Computed properties of Cd4CI4 (I4/mmm)

This crystal was built from Cd4CCl4 (I4/mmm; itself a randomly generated crystal) by replacing Cl by I.

Method
We optimised the atoms and lattice with plane-wave r2SCAN in VASP, keeping the symmetry. We then ran WC (GPAW) on the result. For comparison we relaxed it with PBE (VASP) and the machine-learned potential SevenNet-l3i5.

Computing times, on virtual CPUs of a shared server
Method | k-points | One run
r2SCAN (VASP) | 6×6×6 | not given
r2SCAN (GPAW) | 6×6×6 | 6.3 min on 8 CPUs
PBE (VASP) | 6×6×6 | not given
LAK (VASP) | 6×6×6 | not given
SevenNet-l3i5 | n/a | under 1 s on 1 CPU
One run is the wall time to compute the 9-atom cell from scratch, at fixed geometry with those k-points, plus any analysis of its bands, orbitals and charges, which differs between methods.

A machine-learned potential finds that this structure, once disturbed, distorts and gains at least 344 meV per atom. The density of states is a broadened average over interpolated bands, and can be 20% or more from the value at the Fermi level itself. The orbitals' densities at the program's own Fermi level add up to more than the r2SCAN density of states. Two such values in three are over 10% too low, and some by half. The formation energy's elemental references include diamond-cubic C and the I2 molecule.

Structure
The crystal is tetragonal, I4/mmm (No. 139), with a = 5.271 Å, c = 17.084 Å. Its sites are C 2b (0, 0, 1/2); I 4e (0, 0, 0.1049), 4d (0, 1/2, 1/4); Cd 4c (0, 1/2, 0), 4e (0, 0, 0.3622).

Properties
Formation energy (eV/atom): r2SCAN gives 0.072, PBE gives 0.173, SevenNet-l3i5 gives 0.128
Volume per atom (Å³): r2SCAN gives 26.37, PBE gives 26.81, SevenNet-l3i5 gives 27.26
Density of states at E_F (states/eV per atom): r2SCAN gives 0.07, PBE gives 0.13, WC gives 0.14

It has no band gap in r2SCAN, and the states at the Fermi level are mainly I p.

Stability
At 0 K, SevenNet-l3i5 finds it unstable, with imaginary vibration at the zone centre (down to 47i cm⁻¹). In r2SCAN it is unstable against its elements.